Relaxed point defects in TaVB3 (Cmcm)

Each is one defect in a periodic cell, named by the atoms that it adds and removes. Nearby atoms may have rearranged, and its site needn't be the most stable one. Unless it was free, the lattice is the bulk crystal's, which may come from another functional.

Cu in place of one Ta atom (B54CuTa17V18), relaxed in r2SCAN:
90
Lattice="-9.5743 0 0 3.1914 0 -9.146 4.7872 -9.3562 0" pbc="T T T"
Ta 1.62 -8.005 -8.387
Ta 4.763 -8.005 -8.381
Cu -1.596 -7.584 -8.384
B -3.212 -6.124 -8.383
B 0.02 -6.124 -8.385
B 3.191 -6.124 -8.384
V -3.195 -3.849 -8.383
V 0.004 -3.849 -8.385
V 3.191 -3.84 -8.384
B -4.78 -2.275 -8.385
B -1.596 -2.289 -8.384
B 1.588 -2.275 -8.383
B -1.596 -0.463 -8.384
B -4.806 -0.442 -8.385
B 1.615 -0.442 -8.382
B -0.018 -8.904 -6.887
B 3.192 -8.916 -6.851
B 6.399 -8.906 -6.882
B -3.19 -7.1 -6.868
B -0.003 -7.1 -6.872
B 3.192 -7.075 -6.853
V 1.597 -5.518 -6.858
V 4.788 -5.517 -6.858
B -4.784 -3.234 -6.863
B -1.596 -3.236 -6.86
B 1.593 -3.234 -6.862
Ta -3.186 -1.369 -6.859
Ta -0.006 -1.369 -6.856
Ta -6.383 -1.349 -6.866
V -1.596 -5.501 -6.839
Ta -1.595 -8 -5.353
Ta 1.597 -8.003 -5.336
Ta 4.784 -8.004 -5.324
B -3.195 -6.142 -5.34
B 0.003 -6.141 -5.344
B 3.191 -6.128 -5.329
V -3.189 -3.854 -5.332
V -0.004 -3.852 -5.329
V 3.191 -3.834 -5.347
B -4.784 -2.285 -5.34
B -1.596 -2.287 -5.333
B 1.591 -2.282 -5.335
B -4.782 -0.451 -5.349
B -1.596 -0.458 -5.33
B 1.59 -0.452 -5.344
B -3.191 -8.913 -3.811
B 0.002 -8.91 -3.82
B 3.19 -8.91 -3.802
B -3.191 -7.083 -3.811
B 0.003 -7.081 -3.817
B 3.189 -7.081 -3.805
V -4.787 -5.521 -3.799
V -1.596 -5.521 -3.823
V 1.596 -5.523 -3.811
B -4.785 -3.237 -3.813
B -1.598 -3.237 -3.808
B 1.596 -3.236 -3.811
Ta -6.384 -1.362 -3.817
Ta -3.191 -1.361 -3.811
Ta 0.001 -1.362 -3.805
Ta -1.592 -8.004 -2.298
Ta 1.594 -8.003 -2.285
Ta 4.787 -8 -2.268
B -3.188 -6.142 -2.282
B 0 -6.128 -2.293
B 3.189 -6.141 -2.278
V -6.379 -3.852 -2.293
V -3.194 -3.854 -2.29
V 0 -3.834 -2.275
B -4.787 -2.287 -2.289
B -1.599 -2.285 -2.282
B 1.6 -2.282 -2.287
B -7.973 -0.452 -2.277
B -4.787 -0.458 -2.292
B -1.601 -0.451 -2.272
B -0.001 -8.916 -0.77
B -3.193 -7.1 -0.753
B -0.001 -7.075 -0.768
B 3.194 -7.1 -0.75
V -4.787 -5.501 -0.782
V -1.597 -5.517 -0.764
V 1.595 -5.518 -0.764
B -4.787 -3.236 -0.761
B -1.599 -3.234 -0.759
B 1.598 -3.234 -0.759
Ta -6.377 -1.369 -0.765
Ta -3.197 -1.369 -0.763
Ta 0 -1.349 -0.755
B -3.207 -8.906 -0.739
B 3.209 -8.904 -0.735

Cu in place of one V atom (B54CuTa18V17), relaxed in r2SCAN:
90
Lattice="-9.5743 0 0 3.1914 0 -9.146 4.7872 -9.3562 0" pbc="T T T"
Ta -1.596 -8.001 -8.384
Ta 1.598 -7.997 -8.382
Ta 4.785 -7.997 -8.386
B -3.186 -6.116 -8.384
B -0.005 -6.116 -8.384
B 3.191 -6.122 -8.384
Cu 3.191 -3.893 -8.384
V -3.154 -3.844 -8.384
V -0.037 -3.844 -8.384
B -4.778 -2.303 -8.385
B -1.596 -2.276 -8.384
B 1.587 -2.303 -8.383
B -4.781 -0.459 -8.385
B 1.589 -0.459 -8.383
B -1.596 -0.445 -8.384
B 0.001 -8.908 -6.864
B 3.191 -8.9 -6.858
B 6.382 -8.91 -6.862
B -3.193 -7.073 -6.861
B 0.002 -7.072 -6.86
B 3.191 -7.057 -6.865
V -1.595 -5.519 -6.857
B -4.751 -3.232 -6.851
B -1.596 -3.231 -6.853
Ta -6.382 -1.372 -6.864
Ta -3.189 -1.358 -6.859
Ta -0.003 -1.358 -6.857
V 1.57 -5.518 -6.847
V 4.812 -5.518 -6.846
B 1.561 -3.23 -6.848
Ta -1.596 -8.007 -5.341
Ta 1.599 -7.989 -5.335
Ta 4.784 -7.991 -5.336
B -3.191 -6.119 -5.339
B 0.002 -6.12 -5.339
B 3.191 -6.114 -5.338
V -3.183 -3.837 -5.326
V -0.012 -3.837 -5.323
V 3.195 -3.84 -5.342
B -4.785 -2.283 -5.339
B -1.596 -2.277 -5.331
B 1.593 -2.286 -5.334
B -4.785 -0.453 -5.338
B 1.593 -0.456 -5.334
B -1.597 -0.444 -5.334
B -3.191 -8.908 -3.811
B 0.001 -8.904 -3.812
B 3.191 -8.904 -3.81
B -3.191 -7.075 -3.811
B -0.002 -7.07 -3.808
B 3.194 -7.07 -3.814
V -4.787 -5.515 -3.811
V -1.596 -5.515 -3.81
V 1.596 -5.517 -3.811
B -4.784 -3.229 -3.818
B -1.599 -3.229 -3.804
B 1.596 -3.231 -3.811
Ta -6.382 -1.358 -3.812
Ta -0.001 -1.358 -3.81
Ta -3.191 -1.35 -3.811
Ta -1.592 -7.991 -2.285
Ta 1.592 -7.989 -2.286
Ta 4.787 -8.007 -2.281
B -3.192 -6.119 -2.283
B 0.001 -6.114 -2.284
B 3.19 -6.12 -2.283
V -6.371 -3.837 -2.299
V -3.2 -3.837 -2.296
V -0.004 -3.84 -2.28
B -4.787 -2.277 -2.291
B -1.598 -2.283 -2.283
B 1.598 -2.286 -2.288
B -7.976 -0.456 -2.288
B -1.598 -0.453 -2.283
B -4.786 -0.444 -2.288
B -3.191 -8.91 -0.759
B 0 -8.9 -0.764
B 3.191 -8.908 -0.758
B -3.19 -7.073 -0.761
B 0 -7.057 -0.756
B 3.19 -7.072 -0.762
V -4.788 -5.519 -0.765
V -1.62 -5.518 -0.776
V 1.622 -5.518 -0.774
B -4.787 -3.231 -0.768
B -1.632 -3.232 -0.771
B 1.631 -3.23 -0.773
Ta -6.38 -1.358 -0.765
Ta -3.194 -1.358 -0.763
Ta -0.001 -1.372 -0.757

Cu in place of one B atom (B53CuTa18V18), relaxed in r2SCAN:
90
Lattice="-9.5743 0 0 3.1914 0 -9.146 4.7872 -9.3562 0" pbc="T T T"
Ta -1.593 -7.994 -8.383
Ta 1.563 -7.935 -8.382
Ta 4.826 -7.935 -8.384
B -3.179 -6.122 -8.383
B -0.007 -6.122 -8.383
B 3.194 -6.122 -8.383
V -3.205 -3.864 -8.383
V 0.019 -3.865 -8.382
V 3.194 -3.842 -8.383
B -1.593 -2.402 -8.383
B -4.782 -2.281 -8.382
B 1.596 -2.281 -8.383
Cu -1.593 -0.457 -8.383
B -4.768 -0.448 -8.383
B 1.582 -0.448 -8.383
B 0.008 -8.904 -6.859
B 6.38 -8.905 -6.859
B -3.185 -7.071 -6.855
B -0.002 -7.072 -6.853
V -1.592 -5.519 -6.851
V 1.594 -5.504 -6.85
V 4.794 -5.503 -6.851
B -4.791 -3.233 -6.856
B 1.606 -3.234 -6.856
Ta -6.381 -1.36 -6.858
B 3.196 -8.828 -6.758
B 3.195 -7.054 -6.844
B -1.593 -3.256 -6.848
Ta -3.231 -1.393 -6.812
Ta 0.046 -1.393 -6.813
Ta -1.595 -7.996 -5.332
Ta 1.593 -7.986 -5.321
Ta 4.798 -7.986 -5.32
B -3.187 -6.122 -5.333
B 0 -6.122 -5.333
B 3.196 -6.108 -5.329
V -3.193 -3.848 -5.324
V 0.008 -3.848 -5.323
V 3.195 -3.841 -5.329
B -4.794 -2.286 -5.327
B -1.591 -2.281 -5.336
B 1.607 -2.288 -5.328
B -4.789 -0.448 -5.332
B -1.591 -0.444 -5.321
B 1.601 -0.448 -5.331
B -3.189 -8.903 -3.81
B 0 -8.903 -3.818
B 3.197 -8.903 -3.802
B -3.189 -7.064 -3.81
B -0.001 -7.068 -3.807
B 3.198 -7.068 -3.812
V -4.781 -5.513 -3.806
V -1.597 -5.513 -3.814
V 1.598 -5.511 -3.81
B -4.787 -3.231 -3.807
B -1.59 -3.231 -3.812
B 1.598 -3.232 -3.81
Ta -6.384 -1.355 -3.813
Ta -3.189 -1.356 -3.81
Ta 0.007 -1.355 -3.807
Ta -1.601 -7.987 -2.3
Ta 1.603 -7.986 -2.299
Ta 4.792 -7.996 -2.288
B -3.191 -6.123 -2.287
B 0.001 -6.108 -2.291
B 3.197 -6.122 -2.287
V -6.385 -3.848 -2.297
V -3.184 -3.848 -2.296
V 0.002 -3.841 -2.29
B -4.786 -2.281 -2.284
B -1.583 -2.286 -2.292
B 1.59 -2.288 -2.291
B -7.978 -0.448 -2.289
B -4.786 -0.444 -2.299
B -1.589 -0.448 -2.288
B 0.001 -8.828 -0.862
B -3.183 -8.905 -0.761
B 3.189 -8.904 -0.761
B -3.192 -7.071 -0.765
B 0.002 -7.055 -0.776
B 3.199 -7.072 -0.766
V -4.784 -5.519 -0.769
V -1.597 -5.504 -0.769
V 1.602 -5.504 -0.769
B -4.784 -3.257 -0.771
B -1.586 -3.234 -0.763
B 1.591 -3.234 -0.764
Ta -6.423 -1.392 -0.806
Ta -3.147 -1.394 -0.808
Ta 0.004 -1.36 -0.762

In in place of one Ta atom (B54InTa17V18), relaxed in r2SCAN:
90
Lattice="-9.5743 0 0 3.1914 0 -9.146 4.7872 -9.3562 0" pbc="T T T"
Ta 1.647 -7.997 -8.386
Ta 4.736 -7.997 -8.381
In -1.596 -7.878 -8.384
B -3.261 -6.101 -8.382
B 0.069 -6.101 -8.386
B 3.191 -6.11 -8.384
V -3.199 -3.845 -8.384
V 0.008 -3.845 -8.384
V 3.191 -3.827 -8.384
B -4.78 -2.278 -8.385
B -1.596 -2.296 -8.384
B 1.588 -2.278 -8.383
B -4.758 -0.457 -8.385
B -1.596 -0.465 -8.384
B 1.567 -0.457 -8.382
B 0.04 -8.916 -6.859
B 6.341 -8.917 -6.854
B -4.785 -3.23 -6.861
B -1.596 -3.248 -6.86
B 1.594 -3.229 -6.86
Ta -3.179 -1.375 -6.855
Ta -0.013 -1.375 -6.853
Ta -6.383 -1.348 -6.863
B 3.192 -8.917 -6.847
B -3.251 -7.074 -6.838
B 0.059 -7.074 -6.843
B 3.193 -7.067 -6.848
V -1.597 -5.515 -6.849
V 1.617 -5.504 -6.846
V 4.768 -5.503 -6.845
Ta -1.593 -7.998 -5.341
Ta 1.607 -7.998 -5.327
Ta 4.775 -7.998 -5.31
B -3.2 -6.128 -5.33
B 0.008 -6.127 -5.336
B 3.191 -6.12 -5.323
V -3.192 -3.848 -5.33
V -0.002 -3.845 -5.326
V 3.191 -3.826 -5.346
B -4.783 -2.285 -5.338
B -1.596 -2.293 -5.331
B 1.591 -2.28 -5.333
B -4.779 -0.454 -5.34
B -1.595 -0.457 -5.328
B 1.587 -0.453 -5.336
B -3.191 -8.91 -3.811
B 0.005 -8.911 -3.821
B 3.187 -8.911 -3.801
B -3.191 -7.075 -3.811
B 0.006 -7.073 -3.82
B 3.186 -7.073 -3.802
V -4.788 -5.517 -3.799
V -1.594 -5.517 -3.823
V 1.596 -5.518 -3.811
B -4.786 -3.238 -3.813
B -1.597 -3.238 -3.809
B 1.596 -3.234 -3.811
Ta -6.383 -1.36 -3.814
Ta -3.191 -1.362 -3.811
Ta 0 -1.36 -3.808
Ta -1.583 -7.998 -2.311
Ta 1.585 -7.998 -2.294
Ta 4.785 -7.998 -2.28
B -3.183 -6.128 -2.292
B 0 -6.12 -2.298
B 3.184 -6.127 -2.286
V -6.381 -3.845 -2.295
V -3.191 -3.848 -2.292
V 0 -3.826 -2.276
B -4.787 -2.293 -2.291
B -1.599 -2.285 -2.284
B 1.6 -2.28 -2.289
B -7.97 -0.453 -2.286
B -4.788 -0.457 -2.294
B -1.604 -0.454 -2.281
B -3.15 -8.917 -0.767
B -0.001 -8.917 -0.775
B 3.151 -8.916 -0.762
B -3.132 -7.074 -0.784
B -0.001 -7.067 -0.774
B 3.132 -7.074 -0.779
V -4.786 -5.515 -0.773
V -1.577 -5.503 -0.776
V 1.575 -5.504 -0.776
B -4.787 -3.248 -0.762
B -1.598 -3.23 -0.761
B 1.598 -3.229 -0.762
Ta -6.37 -1.375 -0.768
Ta -3.204 -1.375 -0.767
Ta 0 -1.348 -0.759

In in place of one V atom (B54InTa18V17), relaxed in r2SCAN:
90
Lattice="-9.5743 0 0 3.1914 0 -9.146 4.7872 -9.3562 0" pbc="T T T"
Ta -1.596 -8.001 -8.384
Ta 1.586 -8.004 -8.383
Ta 4.797 -8.004 -8.385
B 3.191 -6.273 -8.384
B -3.179 -6.118 -8.385
B -0.013 -6.118 -8.383
In 3.191 -4.016 -8.384
V -3.141 -3.836 -8.384
V -0.05 -3.836 -8.383
B -1.596 -2.269 -8.384
B -4.725 -2.244 -8.385
B 1.533 -2.244 -8.383
B -4.777 -0.449 -8.385
B -1.596 -0.437 -8.384
B 1.586 -0.449 -8.383
B 0.002 -8.905 -6.86
B 3.191 -8.901 -6.852
B 6.382 -8.906 -6.858
B -3.184 -7.081 -6.859
B -0.007 -7.079 -6.858
V -1.596 -5.521 -6.854
B -1.596 -3.227 -6.85
Ta -6.383 -1.357 -6.862
Ta -3.176 -1.346 -6.851
B 3.192 -7.078 -6.846
V 1.544 -5.542 -6.826
V 4.839 -5.544 -6.827
B -4.698 -3.203 -6.83
B 1.507 -3.201 -6.827
Ta -0.016 -1.345 -6.849
Ta -1.596 -8.01 -5.34
Ta 1.599 -7.991 -5.328
Ta 4.785 -7.992 -5.329
B -3.184 -6.122 -5.333
B -0.005 -6.121 -5.331
B 3.191 -6.113 -5.334
V -3.178 -3.84 -5.322
V -0.016 -3.838 -5.316
V 3.196 -3.83 -5.337
B -4.782 -2.275 -5.332
B -1.596 -2.274 -5.328
B 1.59 -2.277 -5.327
B 1.59 -0.452 -5.33
B -4.782 -0.448 -5.336
B -1.597 -0.439 -5.326
B -3.191 -8.907 -3.811
B 0 -8.902 -3.814
B 3.192 -8.902 -3.808
B -3.191 -7.076 -3.811
B -0.003 -7.069 -3.808
B 3.195 -7.069 -3.813
V -4.782 -5.514 -3.814
V -1.601 -5.514 -3.807
V 1.596 -5.515 -3.811
B -4.781 -3.227 -3.817
B -1.602 -3.227 -3.804
B 1.596 -3.23 -3.811
Ta -6.382 -1.356 -3.814
Ta -3.191 -1.351 -3.811
Ta -0.001 -1.356 -3.808
Ta -1.593 -7.992 -2.292
Ta 1.592 -7.991 -2.293
Ta 4.788 -8.01 -2.282
B -3.198 -6.122 -2.288
B 0 -6.113 -2.288
B 3.197 -6.121 -2.29
V -6.366 -3.838 -2.306
V -3.205 -3.84 -2.3
V -0.005 -3.83 -2.284
B -4.787 -2.274 -2.293
B -1.601 -2.275 -2.289
B 1.601 -2.277 -2.295
B -7.973 -0.452 -2.291
B -4.786 -0.439 -2.295
B -1.601 -0.448 -2.285
B -3.19 -8.906 -0.763
B 0 -8.901 -0.77
B 3.19 -8.905 -0.762
B -3.199 -7.081 -0.763
B 0 -7.078 -0.776
B 3.199 -7.079 -0.764
V -4.787 -5.521 -0.768
V -1.648 -5.544 -0.794
V 1.648 -5.542 -0.795
B -4.787 -3.227 -0.771
B -1.685 -3.203 -0.792
B 1.684 -3.201 -0.795
Ta 0 -1.357 -0.759
Ta -6.367 -1.345 -0.773
Ta -3.207 -1.346 -0.771

In in place of one B atom (B53InTa18V18), relaxed in r2SCAN:
90
Lattice="-9.5743 0 0 3.1914 0 -9.146 4.7872 -9.3562 0" pbc="T T T"
Ta 1.551 -8.056 -8.383
Ta 4.832 -8.056 -8.385
Ta -1.596 -8.004 -8.384
B -3.184 -6.122 -8.384
B -0.007 -6.122 -8.383
In 3.191 -5.894 -8.384
V -3.19 -3.834 -8.383
V -0.001 -3.834 -8.384
V 3.191 -3.564 -8.384
B -1.596 -2.282 -8.384
B -4.751 -2.236 -8.384
B 1.56 -2.236 -8.384
B -1.596 -0.454 -8.384
B -4.784 -0.443 -8.384
B 1.593 -0.443 -8.384
B -3.176 -7.088 -6.854
B -0.017 -7.087 -6.852
V -1.597 -5.524 -6.853
B -4.774 -3.21 -6.853
B -1.595 -3.234 -6.855
B 1.583 -3.21 -6.851
Ta -3.185 -1.356 -6.851
Ta -0.007 -1.358 -6.85
B -0.005 -8.908 -6.848
B 3.192 -8.926 -6.844
B 6.387 -8.91 -6.849
Ta -6.382 -1.334 -6.849
B 3.192 -7.188 -6.697
V 1.421 -5.474 -6.702
V 4.961 -5.472 -6.703
Ta -1.598 -8.018 -5.327
Ta 1.58 -8.012 -5.315
Ta 4.805 -8.013 -5.315
B -3.152 -6.148 -5.305
B -0.045 -6.148 -5.305
B 3.197 -6.122 -5.309
V -3.185 -3.847 -5.325
V -0.006 -3.85 -5.322
V 3.191 -3.832 -5.34
B -4.782 -2.278 -5.333
B -1.595 -2.285 -5.33
B 1.591 -2.282 -5.331
B -4.786 -0.457 -5.329
B -1.593 -0.468 -5.325
B 1.593 -0.461 -5.33
B -3.191 -8.93 -3.811
B -0.008 -8.921 -3.802
B 3.199 -8.921 -3.819
B -3.191 -7.097 -3.811
B -0.009 -7.087 -3.814
B 3.2 -7.087 -3.807
V -4.776 -5.525 -3.801
V -1.607 -5.525 -3.821
V 1.596 -5.534 -3.811
B -4.787 -3.238 -3.819
B -1.596 -3.238 -3.802
B 1.596 -3.24 -3.811
Ta -6.384 -1.369 -3.813
Ta -3.191 -1.365 -3.811
Ta 0.001 -1.369 -3.808
Ta -1.613 -8.013 -2.306
Ta 1.612 -8.012 -2.307
Ta 4.789 -8.018 -2.295
B -3.231 -6.148 -2.317
B -0.005 -6.122 -2.313
B 3.237 -6.148 -2.316
V -6.377 -3.85 -2.3
V -3.198 -3.847 -2.296
V 0 -3.832 -2.281
B -4.788 -2.285 -2.291
B -1.601 -2.278 -2.289
B 1.601 -2.282 -2.291
B -7.976 -0.461 -2.292
B -4.79 -0.468 -2.297
B -1.596 -0.457 -2.292
B -0.001 -7.188 -0.924
V -1.77 -5.472 -0.919
V 1.771 -5.474 -0.92
B -3.196 -8.91 -0.772
B -0.001 -8.926 -0.778
B 3.197 -8.908 -0.774
B -3.207 -7.088 -0.768
B 3.208 -7.087 -0.769
V -4.786 -5.524 -0.769
B -4.788 -3.234 -0.766
B -1.609 -3.21 -0.768
B 1.609 -3.21 -0.77
Ta -6.376 -1.358 -0.771
Ta -3.198 -1.356 -0.771
Ta -0.001 -1.334 -0.773

La in place of one Ta atom (B54LaTa17V18), relaxed in r2SCAN:
90
Lattice="-9.5743 0 0 3.1914 0 -9.146 4.7872 -9.3562 0" pbc="T T T"
La -1.596 -7.979 -8.384
Ta 1.64 -7.994 -8.386
Ta 4.743 -7.994 -8.382
B -3.295 -6.069 -8.381
B 0.103 -6.069 -8.386
B 3.191 -6.112 -8.384
V -3.197 -3.838 -8.384
V 0.005 -3.838 -8.384
V 3.191 -3.824 -8.384
B -4.769 -2.286 -8.385
B -1.596 -2.293 -8.384
B 1.578 -2.286 -8.383
B -4.709 -0.499 -8.385
B -1.596 -0.46 -8.384
B 1.518 -0.499 -8.382
B -4.781 -3.228 -6.859
B -1.596 -3.247 -6.86
B 1.589 -3.227 -6.857
Ta -6.383 -1.367 -6.854
B 0.087 -8.939 -6.825
B 3.192 -8.914 -6.848
B 6.295 -8.938 -6.819
B 3.193 -7.069 -6.848
B -3.284 -7.041 -6.812
B 0.092 -7.039 -6.818
V -1.596 -5.49 -6.826
V 1.642 -5.489 -6.838
V 4.742 -5.49 -6.836
Ta -3.165 -1.385 -6.849
Ta -0.027 -1.384 -6.847
Ta -1.591 -8 -5.318
Ta 1.62 -7.996 -5.318
Ta 4.761 -7.996 -5.3
B -3.211 -6.119 -5.319
B 0.021 -6.116 -5.327
B 3.19 -6.121 -5.319
V -3.193 -3.846 -5.327
V 0 -3.842 -5.325
V 3.191 -3.829 -5.341
B -4.78 -2.287 -5.336
B -1.595 -2.295 -5.325
B 1.587 -2.28 -5.33
B -4.767 -0.463 -5.33
B -1.596 -0.458 -5.326
B 1.576 -0.459 -5.324
B -3.191 -8.911 -3.811
B 0.011 -8.914 -3.821
B 3.18 -8.914 -3.801
B -3.191 -7.072 -3.811
B 0.011 -7.069 -3.823
B 3.181 -7.069 -3.799
V -4.794 -5.513 -3.8
V -1.589 -5.513 -3.822
V 1.596 -5.508 -3.811
B -4.786 -3.238 -3.813
B -1.597 -3.238 -3.808
B 1.596 -3.231 -3.811
Ta -6.379 -1.362 -3.819
Ta -3.191 -1.368 -3.811
Ta -0.004 -1.362 -3.803
Ta -1.569 -7.996 -2.322
Ta 1.572 -7.996 -2.304
Ta 4.783 -8 -2.304
B -3.172 -6.119 -2.303
B 0.002 -6.121 -2.303
B 3.17 -6.116 -2.295
V -6.383 -3.842 -2.297
V -3.19 -3.846 -2.295
V 0 -3.829 -2.281
B -4.788 -2.295 -2.296
B -1.603 -2.287 -2.285
B 1.604 -2.28 -2.291
B -7.959 -0.459 -2.298
B -4.786 -0.458 -2.296
B -1.616 -0.463 -2.292
B -3.103 -8.938 -0.803
B -0.001 -8.914 -0.773
B 3.104 -8.939 -0.797
B -0.001 -7.069 -0.774
B -3.099 -7.041 -0.81
B 3.099 -7.039 -0.804
V -4.786 -5.49 -0.796
V -1.55 -5.49 -0.786
V 1.55 -5.489 -0.784
B -4.787 -3.247 -0.762
B -1.602 -3.228 -0.763
B 1.602 -3.227 -0.765
Ta -6.356 -1.384 -0.775
Ta -3.218 -1.385 -0.772
Ta 0 -1.367 -0.768

La in place of one V atom (B54LaTa18V17), relaxed in r2SCAN:
90
Lattice="-9.5743 0 0 3.1914 0 -9.146 4.7872 -9.3562 0" pbc="T T T"
Ta -1.596 -8.007 -8.384
Ta 1.576 -8.032 -8.383
Ta 4.807 -8.032 -8.385
B 3.191 -6.443 -8.384
B -3.176 -6.122 -8.385
B -0.015 -6.122 -8.382
La 3.191 -4.059 -8.384
V -3.128 -3.828 -8.385
V -0.064 -3.828 -8.383
B -1.596 -2.266 -8.384
B -4.709 -2.222 -8.384
B 1.518 -2.222 -8.383
B -4.777 -0.447 -8.385
B -1.596 -0.44 -8.384
B 1.586 -0.447 -8.383
B -0.001 -8.904 -6.856
B 6.384 -8.905 -6.854
B -3.177 -7.087 -6.86
B -0.015 -7.086 -6.859
V -1.597 -5.517 -6.859
B 3.191 -8.914 -6.84
B 3.191 -7.105 -6.827
V 1.522 -5.568 -6.804
V 4.86 -5.57 -6.809
B -4.679 -3.168 -6.807
B -1.596 -3.223 -6.849
B 1.488 -3.166 -6.807
Ta -6.382 -1.335 -6.846
Ta -3.169 -1.336 -6.845
Ta -0.023 -1.335 -6.843
Ta -1.596 -8.004 -5.336
Ta 1.6 -7.997 -5.325
Ta 4.783 -7.997 -5.326
B -3.182 -6.126 -5.33
B -0.01 -6.125 -5.328
B 3.192 -6.105 -5.334
V -3.171 -3.836 -5.315
V -0.023 -3.831 -5.315
V 3.195 -3.822 -5.267
B -4.775 -2.262 -5.318
B -1.597 -2.271 -5.328
B 1.585 -2.262 -5.316
B -4.778 -0.44 -5.332
B -1.597 -0.441 -5.318
B 1.588 -0.442 -5.327
B -3.191 -8.9 -3.811
B 0 -8.897 -3.814
B 3.192 -8.897 -3.808
B -3.191 -7.074 -3.811
B -0.004 -7.068 -3.809
B 3.195 -7.068 -3.813
V -4.783 -5.512 -3.818
V -1.6 -5.512 -3.804
V 1.596 -5.514 -3.811
B -4.775 -3.223 -3.81
B -1.608 -3.223 -3.811
B 1.596 -3.223 -3.811
Ta -6.378 -1.347 -3.815
Ta -3.191 -1.347 -3.811
Ta -0.004 -1.347 -3.806
V -0.004 -3.822 -2.354
Ta -1.592 -7.997 -2.295
Ta 1.591 -7.997 -2.297
Ta 4.787 -8.004 -2.286
B -3.201 -6.126 -2.291
B -0.001 -6.105 -2.287
B 3.202 -6.125 -2.294
V -6.36 -3.831 -2.307
V -3.212 -3.836 -2.306
B -4.786 -2.271 -2.294
B -1.608 -2.262 -2.303
B 1.606 -2.262 -2.305
B -7.97 -0.442 -2.295
B -4.786 -0.441 -2.303
B -1.605 -0.44 -2.289
B -3.193 -8.905 -0.767
B 0.001 -8.914 -0.781
B 3.192 -8.904 -0.766
B -3.206 -7.087 -0.762
B 0 -7.105 -0.794
B 3.206 -7.086 -0.763
V -1.669 -5.57 -0.812
V 1.67 -5.568 -0.817
V -4.786 -5.517 -0.763
B -4.786 -3.223 -0.772
B -1.704 -3.168 -0.814
B 1.704 -3.166 -0.815
Ta -6.36 -1.335 -0.778
Ta -3.214 -1.336 -0.776
Ta -0.001 -1.335 -0.776

La in place of one B atom (B53LaTa18V18), relaxed in r2SCAN:
90
Lattice="-9.5743 0 0 3.1914 0 -9.146 4.7872 -9.3562 0" pbc="T T T"
Ta -1.596 -8.015 -8.384
Ta 1.597 -8.027 -8.383
Ta 4.786 -8.027 -8.385
B -3.202 -6.13 -8.385
B 0.011 -6.13 -8.382
La 3.191 -5.477 -8.384
V -3.185 -3.839 -8.384
V -0.006 -3.839 -8.384
V 3.191 -3.362 -8.384
B -1.596 -2.294 -8.384
B -4.708 -2.198 -8.385
B 1.517 -2.198 -8.382
B -1.596 -0.461 -8.384
B -4.755 -0.422 -8.384
B 1.564 -0.422 -8.383
V -1.594 -5.534 -6.853
B -1.595 -3.244 -6.856
B 0.003 -8.907 -6.845
B 3.191 -8.946 -6.835
B 6.38 -8.909 -6.846
B -3.169 -7.104 -6.85
B -0.022 -7.104 -6.847
B -4.738 -3.199 -6.835
B 1.547 -3.202 -6.83
Ta -3.176 -1.357 -6.845
Ta -0.017 -1.36 -6.842
Ta -6.381 -1.307 -6.831
B 3.191 -7.219 -6.735
V 1.398 -5.525 -6.669
V 4.986 -5.522 -6.678
B 3.196 -6.127 -5.356
Ta -1.598 -8.023 -5.321
Ta 1.584 -8.025 -5.307
Ta 4.801 -8.026 -5.313
B -3.134 -6.159 -5.294
B -0.062 -6.161 -5.289
V -3.176 -3.852 -5.319
V -0.019 -3.855 -5.313
V 3.194 -3.839 -5.346
B -4.778 -2.283 -5.333
B -1.595 -2.298 -5.327
B 1.586 -2.288 -5.328
B -4.783 -0.464 -5.329
B -1.594 -0.48 -5.316
B 1.591 -0.469 -5.327
B -3.191 -8.938 -3.811
B -0.006 -8.931 -3.805
B 3.198 -8.931 -3.817
B -3.191 -7.107 -3.811
B -0.011 -7.095 -3.803
B 3.202 -7.095 -3.819
V -4.784 -5.537 -3.818
V -1.599 -5.537 -3.804
V 1.596 -5.548 -3.811
B 1.596 -3.253 -3.811
B -4.786 -3.25 -3.824
B -1.597 -3.25 -3.798
Ta -6.384 -1.382 -3.816
Ta -3.191 -1.375 -3.811
Ta 0.001 -1.382 -3.806
Ta -1.609 -8.026 -2.309
Ta 1.608 -8.025 -2.314
Ta 4.789 -8.023 -2.3
B -3.249 -6.159 -2.328
B 3.253 -6.161 -2.333
B -0.005 -6.127 -2.266
V -6.364 -3.855 -2.308
V -3.206 -3.852 -2.303
V -0.003 -3.839 -2.275
B -4.787 -2.298 -2.295
B -1.605 -2.283 -2.288
B 1.606 -2.288 -2.294
B -7.973 -0.469 -2.295
B -4.789 -0.48 -2.306
B -1.6 -0.464 -2.292
V 1.793 -5.525 -0.953
B 0 -7.219 -0.887
V -1.795 -5.522 -0.944
B -3.189 -8.909 -0.776
B 0 -8.946 -0.787
B 3.189 -8.907 -0.776
B -3.214 -7.104 -0.772
B 3.214 -7.104 -0.775
V -4.789 -5.534 -0.769
B -4.788 -3.244 -0.766
B -1.645 -3.199 -0.786
B 1.644 -3.202 -0.791
Ta -6.366 -1.36 -0.78
Ta -3.207 -1.357 -0.777
Ta -0.001 -1.307 -0.791
